Relaxed structures from a DFT study of TaH3 adsorbed on Si-terminated TaSi2(10-12)

They can include metastable forms and reference structures, such as a clean host or a free molecule. Learned potentials proposed many of the starting structures, and made any amorphous part.

A slab (H3Si60Ta28), relaxed in rev-vdW-DF2 with the first 45 atoms held:
91
Lattice="14.3049 0 0 -4.6427 10.6756 0 0 0 22.5" pbc="T T F"
Si 10.787 1.638 6
Si 6.519 2.264 6.038
Si -0.298 5.197 6
Si 9.74 5.822 6.038
Si 2.923 8.755 6
Si -1.344 9.381 6.038
Si 13.721 0.529 6.488
Si 2.636 4.087 6.488
Si 5.857 7.646 6.488
Ta 8.317 0.564 6.88
Si 4.068 1.101 6.86
Ta 11.538 4.123 6.88
Si 7.289 4.66 6.86
Ta 0.454 7.681 6.88
Si 10.509 8.218 6.86
Ta 0.257 3.004 7.31
Ta 3.478 6.563 7.31
Ta 6.698 10.121 7.31
Ta 1.67 0.107 7.74
Ta 4.891 3.665 7.74
Ta 8.112 7.224 7.74
Si 9.069 3.049 7.759
Si -2.015 6.607 7.759
Si 1.205 10.166 7.759
Si 12.182 1.921 8.132
Si 1.098 5.48 8.132
Si 4.319 9.038 8.132
Si 6.761 2.045 8.581
Si 2.493 2.671 8.62
Si 9.981 5.604 8.581
Si 5.714 6.229 8.62
Si -1.103 9.162 8.581
Si 8.935 9.788 8.62
Si 9.695 0.936 9.069
Si -1.389 4.494 9.069
Si 1.831 8.053 9.069
Si 0.042 1.508 9.442
Si 3.263 5.067 9.442
Si 6.483 8.625 9.442
Ta 4.291 0.971 9.461
Ta 7.512 4.53 9.461
Ta 10.733 8.088 9.461
Ta 10.536 3.411 9.891
Ta -0.548 6.97 9.891
Ta 2.672 10.528 9.891
Ta 11.95 0.505 10.328
Si 5.05 3.454 10.306
Ta 0.859 4.079 10.304
Si 8.256 7.002 10.298
Ta 4.069 7.634 10.296
Si -2.814 10.577 10.31
Si 8.181 2.326 10.686
Si 11.412 5.864 10.692
Si 0.323 9.425 10.72
Si 9.207 9.587 11.119
Si 2.698 2.503 11.231
Si 12.796 3.042 11.182
Si 1.686 6.646 11.164
Si 4.914 10.168 11.158
Si 5.916 6.041 11.273
Si -2.176 8.478 11.584
Si 5.696 1.377 11.667
Si 8.866 4.921 11.71
Ta 3.5 4.993 12.037
Ta 0.315 1.346 12.076
Ta 6.782 8.532 12.061
Si 10.334 1.939 12.155
Si -0.675 5.486 12.213
Si 2.523 9.042 12.226
Ta 3.372 0.279 12.328
Ta 6.549 3.803 12.367
Ta 9.756 7.328 12.359
Ta 7.922 0.918 12.83
Ta 11.133 4.418 12.806
Si 4.382 7.439 12.939
Si 12.103 0.335 13.004
Si 1.115 3.825 12.95
Ta -0.01 8.082 12.984
Si 4.187 2.702 13.192
Si 7.379 6.197 13.264
H 1.763 0.415 13.396
Si 9.276 9.567 13.533
Si 12.768 2.635 13.613
Si 8.868 3.318 13.625
Si 1.679 6.224 13.574
Si 5.011 9.878 13.586
Si 1.026 10.514 13.625
Si -2.388 6.65 13.707
Ta -2.455 9.15 14.076
H -0.702 8.601 14.701
H -2.57 9.916 15.711

A slab (H3Si60Ta28), relaxed in rev-vdW-DF2 with the first 45 atoms held:
91
Lattice="14.3049 0 0 -4.6427 10.6756 0 0 0 22.5" pbc="T T F"
Si 10.787 1.638 6
Si 6.519 2.264 6.038
Si -0.298 5.197 6
Si 9.74 5.822 6.038
Si 2.923 8.755 6
Si -1.344 9.381 6.038
Si 13.721 0.529 6.488
Si 2.636 4.087 6.488
Si 5.857 7.646 6.488
Ta 8.317 0.564 6.88
Si 4.068 1.101 6.86
Ta 11.538 4.123 6.88
Si 7.289 4.66 6.86
Ta 0.454 7.681 6.88
Si 10.509 8.218 6.86
Ta 0.257 3.004 7.31
Ta 3.478 6.563 7.31
Ta 6.698 10.121 7.31
Ta 1.67 0.107 7.74
Ta 4.891 3.665 7.74
Ta 8.112 7.224 7.74
Si 9.069 3.049 7.759
Si -2.015 6.607 7.759
Si 1.205 10.166 7.759
Si 12.182 1.921 8.132
Si 1.098 5.48 8.132
Si 4.319 9.038 8.132
Si 6.761 2.045 8.581
Si 2.493 2.671 8.62
Si 9.981 5.604 8.581
Si 5.714 6.229 8.62
Si -1.103 9.162 8.581
Si 8.935 9.788 8.62
Si 9.695 0.936 9.069
Si -1.389 4.494 9.069
Si 1.831 8.053 9.069
Si 0.042 1.508 9.442
Si 3.263 5.067 9.442
Si 6.483 8.625 9.442
Ta 4.291 0.971 9.461
Ta 7.512 4.53 9.461
Ta 10.733 8.088 9.461
Ta 10.536 3.411 9.891
Ta -0.548 6.97 9.891
Ta 2.672 10.528 9.891
Ta 11.944 0.519 10.302
Si 5.035 3.438 10.296
Ta 0.848 4.074 10.296
Si 8.28 7.028 10.319
Ta 4.09 7.619 10.325
Si -2.815 10.558 10.312
Si 8.191 2.299 10.696
Si 11.402 5.876 10.74
Si 0.312 9.441 10.681
Si 5.98 6.028 11.142
Si 1.697 6.606 11.148
Si 12.766 3.087 11.168
Si 9.141 9.598 11.224
Si 4.924 10.168 11.174
Si 2.692 2.471 11.267
Si 8.919 4.916 11.56
Si 5.644 1.353 11.71
Si -2.182 8.474 11.699
Ta 0.271 1.429 12.037
Ta 3.556 4.962 12.053
Ta 6.731 8.466 12.058
Si 2.463 9.045 12.14
Si 10.39 1.917 12.211
Si -0.678 5.459 12.194
Ta 3.332 0.231 12.374
Ta 6.536 3.764 12.355
Ta 9.798 7.39 12.428
Ta 7.905 0.84 12.805
Ta 0.065 8.026 12.813
Si 12.183 0.253 12.942
Si 1.175 3.863 12.942
Ta 11.072 4.495 12.976
Si 4.239 7.455 12.998
H 8.01 7.448 13.225
Si -3.674 9.859 13.182
Si 4.156 2.632 13.257
Si 12.754 2.642 13.575
Si 5.966 5.952 13.591
Si 1.791 6.307 13.572
Si -2.114 6.869 13.622
Si 4.924 9.761 13.605
Si 1.012 10.426 13.629
Si 8.666 3.022 13.778
Ta 8.578 5.531 13.965
H 9.605 7.144 14.334
H 10.276 5.023 14.701

A slab (H3Si60Ta28), relaxed in rev-vdW-DF2 with the first 45 atoms held:
91
Lattice="14.3049 0 0 -4.6427 10.6756 0 0 0 22.5" pbc="T T F"
Si 10.787 1.638 6
Si 6.519 2.264 6.038
Si -0.298 5.197 6
Si 9.74 5.822 6.038
Si 2.923 8.755 6
Si -1.344 9.381 6.038
Si 13.721 0.529 6.488
Si 2.636 4.087 6.488
Si 5.857 7.646 6.488
Ta 8.317 0.564 6.88
Si 4.068 1.101 6.86
Ta 11.538 4.123 6.88
Si 7.289 4.66 6.86
Ta 0.454 7.681 6.88
Si 10.509 8.218 6.86
Ta 0.257 3.004 7.31
Ta 3.478 6.563 7.31
Ta 6.698 10.121 7.31
Ta 1.67 0.107 7.74
Ta 4.891 3.665 7.74
Ta 8.112 7.224 7.74
Si 9.069 3.049 7.759
Si -2.015 6.607 7.759
Si 1.205 10.166 7.759
Si 12.182 1.921 8.132
Si 1.098 5.48 8.132
Si 4.319 9.038 8.132
Si 6.761 2.045 8.581
Si 2.493 2.671 8.62
Si 9.981 5.604 8.581
Si 5.714 6.229 8.62
Si -1.103 9.162 8.581
Si 8.935 9.788 8.62
Si 9.695 0.936 9.069
Si -1.389 4.494 9.069
Si 1.831 8.053 9.069
Si 0.042 1.508 9.442
Si 3.263 5.067 9.442
Si 6.483 8.625 9.442
Ta 4.291 0.971 9.461
Ta 7.512 4.53 9.461
Ta 10.733 8.088 9.461
Ta 10.536 3.411 9.891
Ta -0.548 6.97 9.891
Ta 2.672 10.528 9.891
Si 5.054 3.455 10.333
Si 8.244 6.984 10.32
Ta 4.072 7.625 10.309
Si -2.818 10.559 10.31
Ta 11.962 0.54 10.409
Ta 0.851 4.072 10.355
Si 8.147 2.328 10.686
Si 11.371 5.882 10.715
Si 0.301 9.457 10.696
Si 2.79 2.49 11.053
Si 9.2 9.525 11.132
Si 12.792 3.064 11.164
Si 1.687 6.649 11.183
Si 4.938 10.21 11.206
Si 5.899 5.987 11.262
Si 5.65 1.331 11.667
Si 8.886 4.917 11.732
Si -2.205 8.507 11.669
Ta 0.301 1.323 11.975
Ta 6.702 8.459 12.024
Si 10.263 1.926 12.113
Ta 3.445 4.938 12.066
Si -0.773 5.73 12.104
Si 2.538 9.026 12.22
Ta 3.242 0.308 12.439
Ta 6.561 3.767 12.411
Ta 9.742 7.342 12.398
Ta 7.881 0.923 12.841
Ta 0.035 8.103 12.836
Ta 11.212 4.461 12.9
Si 4.365 7.299 12.963
Si 2.084 2.741 13.325
Si 7.334 6.176 13.265
Si -3.704 9.747 13.344
Si 8.166 10.181 13.291
Si 12.292 1.758 13.409
Si 4.428 2.608 13.409
Ta -0.351 3.695 13.521
Si 8.881 3.319 13.638
Si 1.311 5.982 13.574
Si 4.81 9.672 13.571
Si 0.973 10.454 13.615
Si -2.29 7.048 13.665
H 12.365 4.365 14.426
H 0.608 4.943 14.648
H -0.088 3.104 15.206

A slab (H3Si60Ta28), relaxed in rev-vdW-DF2 with the first 45 atoms held:
91
Lattice="14.3049 0 0 -4.6427 10.6756 0 0 0 22.5" pbc="T T F"
Si 10.787 1.638 6
Si 6.519 2.264 6.038
Si -0.298 5.197 6
Si 9.74 5.822 6.038
Si 2.923 8.755 6
Si -1.344 9.381 6.038
Si 13.721 0.529 6.488
Si 2.636 4.087 6.488
Si 5.857 7.646 6.488
Ta 8.317 0.564 6.88
Si 4.068 1.101 6.86
Ta 11.538 4.123 6.88
Si 7.289 4.66 6.86
Ta 0.454 7.681 6.88
Si 10.509 8.218 6.86
Ta 0.257 3.004 7.31
Ta 3.478 6.563 7.31
Ta 6.698 10.121 7.31
Ta 1.67 0.107 7.74
Ta 4.891 3.665 7.74
Ta 8.112 7.224 7.74
Si 9.069 3.049 7.759
Si -2.015 6.607 7.759
Si 1.205 10.166 7.759
Si 12.182 1.921 8.132
Si 1.098 5.48 8.132
Si 4.319 9.038 8.132
Si 6.761 2.045 8.581
Si 2.493 2.671 8.62
Si 9.981 5.604 8.581
Si 5.714 6.229 8.62
Si -1.103 9.162 8.581
Si 8.935 9.788 8.62
Si 9.695 0.936 9.069
Si -1.389 4.494 9.069
Si 1.831 8.053 9.069
Si 0.042 1.508 9.442
Si 3.263 5.067 9.442
Si 6.483 8.625 9.442
Ta 4.291 0.971 9.461
Ta 7.512 4.53 9.461
Ta 10.733 8.088 9.461
Ta 10.536 3.411 9.891
Ta -0.548 6.97 9.891
Ta 2.672 10.528 9.891
Ta 11.954 0.537 10.332
Si 5.045 3.441 10.313
Ta 0.866 4.051 10.288
Si 8.256 6.995 10.311
Ta 4.08 7.637 10.318
Si -2.807 10.557 10.302
Si 8.181 2.324 10.705
Si 11.379 5.881 10.704
Si 0.32 9.448 10.716
Si 12.77 3.066 11.146
Si 2.715 2.451 11.232
Si 1.702 6.66 11.206
Si 4.915 10.212 11.185
Si 5.916 6.018 11.261
Si 9.134 9.574 11.255
Si 5.644 1.359 11.722
Si 8.895 4.916 11.716
Si -2.192 8.482 11.689
Ta 0.31 1.404 12.007
Ta 3.491 4.961 12.041
Si -0.731 5.468 11.954
Ta 6.728 8.528 12.034
Si 2.527 9.039 12.218
Si 10.413 1.917 12.261
Ta 3.319 0.232 12.387
Ta 6.559 3.793 12.382
Ta 9.76 7.355 12.398
Ta 7.901 0.916 12.852
Ta 11.222 4.521 12.921
Ta 0.036 7.992 12.852
Si 12.208 0.328 12.977
Si 1.065 3.847 12.954
Si 4.353 7.389 12.961
Si 4.117 2.678 13.232
Si 7.369 6.231 13.237
Si -3.701 9.793 13.219
Si 13.103 2.755 13.633
Si 8.86 3.304 13.6
Si 4.895 9.773 13.593
Si 0.987 10.422 13.624
Si 1.682 6.157 13.658
Si -2.346 7.044 13.712
Ta -0.777 5.179 14.519
H 11.681 4.624 14.769
H -0.764 3.225 15.165
H -0.937 5.223 16.317

A slab (H3Si60Ta28), relaxed in rev-vdW-DF2 with the first 45 atoms held:
91
Lattice="14.3049 0 0 -4.6427 10.6756 0 0 0 22.5" pbc="T T F"
Si 10.787 1.638 6
Si 6.519 2.264 6.038
Si -0.298 5.197 6
Si 9.74 5.822 6.038
Si 2.923 8.755 6
Si -1.344 9.381 6.038
Si 13.721 0.529 6.488
Si 2.636 4.087 6.488
Si 5.857 7.646 6.488
Ta 8.317 0.564 6.88
Si 4.068 1.101 6.86
Ta 11.538 4.123 6.88
Si 7.289 4.66 6.86
Ta 0.454 7.681 6.88
Si 10.509 8.218 6.86
Ta 0.257 3.004 7.31
Ta 3.478 6.563 7.31
Ta 6.698 10.121 7.31
Ta 1.67 0.107 7.74
Ta 4.891 3.665 7.74
Ta 8.112 7.224 7.74
Si 9.069 3.049 7.759
Si -2.015 6.607 7.759
Si 1.205 10.166 7.759
Si 12.182 1.921 8.132
Si 1.098 5.48 8.132
Si 4.319 9.038 8.132
Si 6.761 2.045 8.581
Si 2.493 2.671 8.62
Si 9.981 5.604 8.581
Si 5.714 6.229 8.62
Si -1.103 9.162 8.581
Si 8.935 9.788 8.62
Si 9.695 0.936 9.069
Si -1.389 4.494 9.069
Si 1.831 8.053 9.069
Si 0.042 1.508 9.442
Si 3.263 5.067 9.442
Si 6.483 8.625 9.442
Ta 4.291 0.971 9.461
Ta 7.512 4.53 9.461
Ta 10.733 8.088 9.461
Ta 10.536 3.411 9.891
Ta -0.548 6.97 9.891
Ta 2.672 10.528 9.891
Si 5.046 3.434 10.307
Ta 0.866 4.05 10.313
Si 8.241 6.991 10.3
Ta 4.078 7.638 10.311
Si -2.815 10.576 10.31
Ta 11.958 0.563 10.427
Si 8.15 2.33 10.691
Si 11.376 5.866 10.725
Si 0.31 9.458 10.716
Si 9.216 9.567 11.126
Si 2.72 2.457 11.24
Si 12.801 3.128 11.171
Si 5.923 6.007 11.234
Si 1.707 6.636 11.161
Si 4.931 10.227 11.211
Si 5.636 1.365 11.715
Si 8.888 4.917 11.737
Si -2.174 8.473 11.666
Ta 0.33 1.411 11.999
Ta 3.517 4.945 12.005
Si -0.732 5.436 12.011
Ta 6.713 8.505 12.036
Si 10.27 1.947 12.122
Si 2.54 9.048 12.216
Ta 3.308 0.231 12.396
Ta 6.547 3.787 12.383
Ta 9.713 7.376 12.376
Ta 7.886 0.925 12.856
Ta 11.214 4.486 12.944
Si 4.342 7.395 12.944
Ta 0.06 7.978 12.905
Si 1.086 3.892 13.025
Si 4.121 2.672 13.243
Si 7.34 6.211 13.239
Si 8.072 10.444 13.165
Si 12.396 2.1 13.339
Si -3.741 9.81 13.264
Si 8.846 3.324 13.635
Si 1.909 6.202 13.58
Si -2.477 6.988 13.642
Si 4.836 9.745 13.603
Si 0.978 10.444 13.621
Ta -0.476 5.711 14.532
H 12.299 4.443 14.576
H -0.051 7.548 14.794
H 0.341 5.502 16.142
